Relaxed surfaces of Mo4N3 (I4/mmm)

Miller indices refer to the conventional cell with roughly a = 4.2 Å, c = 8.4 Å. A slab's termination, or an adsorbate's site, needn't be the most stable one. Unless it was free, the lattice is the bulk crystal's, which may come from another functional.

A (001) slab (16 Mo and 12 N atoms, net moment 0.1 μB), relaxed in r2SCAN with the first 14 atoms held:
28
Lattice="4.2712 0 0 0 4.2712 0 0 0 29.5159" pbc="T T F"
N 0 0 11.514
Mo 2.136 0 11.514
Mo 0 2.136 11.514
Mo 2.136 2.136 13.473
N 2.136 0 13.626
N 0 2.136 13.626
Mo 0 0 13.778
Mo 2.136 0 15.738
Mo 0 2.136 15.738
N 2.136 2.136 15.738
Mo 0 0 17.697
N 2.136 0 17.849
N 0 2.136 17.849
Mo 2.136 2.136 18.002
N 2.136 2.136 7
Mo 2.136 0 7.397
Mo 0 2.136 7.397
Mo 0 0 9.186
Mo 2.136 2.136 9.257
N 2.136 0 9.398
N 0 2.136 9.398
N 0 0 19.865
Mo 2.136 0 20.042
Mo 0 2.136 20.042
Mo 0 0 21.878
Mo 2.136 2.136 22.002
N 2.136 0 22.236
N 0 2.136 22.236

A (100) slab (24 Mo and 18 N atoms), relaxed in r2SCAN with the first 14 atoms held:
42
Lattice="4.2712 0 0 0 8.4476 0 0 0 25.258" pbc="T T F"
Mo 0 0 11.561
Mo 2.136 1.959 11.561
N 0 2.112 11.561
Mo 0 4.224 11.561
N 2.136 4.224 11.561
N 0 6.336 11.561
Mo 2.136 6.488 11.561
N 0 0 13.697
Mo 2.136 0 13.697
N 2.136 2.112 13.697
Mo 0 2.265 13.697
Mo 2.136 4.224 13.697
Mo 0 6.183 13.697
N 2.136 6.336 13.697
N 2.136 4.224 6.569
N 0 2.045 7.098
N 0 6.402 7.098
Mo 0 4.224 7.28
Mo 2.136 2.375 7.426
Mo 2.136 6.072 7.426
Mo 0 0 7.486
Mo 0 2.255 9.272
Mo 0 6.192 9.272
N 0 0 9.447
N 2.136 2.114 9.437
Mo 2.136 4.224 9.412
N 2.136 6.334 9.437
Mo 2.136 0 9.499
Mo 0 0 15.846
N 0 2.11 15.821
Mo 0 4.224 15.759
N 2.136 4.224 15.811
N 0 6.338 15.821
Mo 2.136 1.968 15.986
Mo 2.136 6.479 15.986
Mo 0 1.848 17.832
Mo 2.136 4.224 17.772
Mo 0 6.599 17.832
Mo 2.136 0 17.978
N 2.136 2.178 18.16
N 2.136 6.269 18.16
N 0 0 18.689

A (110) slab (32 Mo and 24 N atoms, net moment 1.9 μB), relaxed in r2SCAN with the first 22 atoms held:
56
Lattice="6.0404 0 0 0 8.4476 0 0 0 26.6608" pbc="T T F"
Mo 1.51 0 11.82
Mo 4.53 0 11.82
N 1.51 2.112 11.82
N 4.53 2.112 11.82
Mo 1.51 4.224 11.82
Mo 4.53 4.224 11.82
N 1.51 6.336 11.82
N 4.53 6.336 11.82
N 0 0 13.33
Mo 3.02 1.959 13.33
Mo 0 2.265 13.33
N 3.02 4.224 13.33
Mo 0 6.183 13.33
Mo 3.02 6.488 13.33
Mo 1.51 0 14.841
Mo 4.53 0 14.841
N 1.51 2.112 14.841
N 4.53 2.112 14.841
Mo 1.51 4.224 14.841
Mo 4.53 4.224 14.841
N 1.51 6.336 14.841
N 4.53 6.336 14.841
N 0 0 7.014
Mo 0 1.825 7.645
Mo 0 6.622 7.645
N 1.618 2.177 8.69
N 4.423 2.177 8.69
N 1.618 6.271 8.69
N 4.423 6.271 8.69
Mo 1.499 0 8.895
Mo 4.541 0 8.895
Mo 1.558 4.224 9.037
Mo 4.482 4.224 9.037
Mo 0 2.024 10.211
Mo 0 6.424 10.211
N 3.02 0 10.291
Mo 3.02 2.244 10.286
N 0 4.224 10.327
Mo 3.02 6.204 10.286
N 3.02 0 16.333
Mo 0 1.981 16.372
N 0 4.224 16.371
Mo 0 6.466 16.372
Mo 3.02 2.199 16.451
Mo 3.02 6.248 16.451
Mo 1.461 0 17.624
Mo 4.58 0 17.624
Mo 1.521 4.224 17.767
Mo 4.519 4.224 17.767
N 1.402 2.047 17.97
N 4.639 2.047 17.97
N 1.402 6.401 17.97
N 4.639 6.401 17.97
Mo 3.02 2.397 19.015
Mo 3.02 6.05 19.015
N 3.02 4.224 19.644
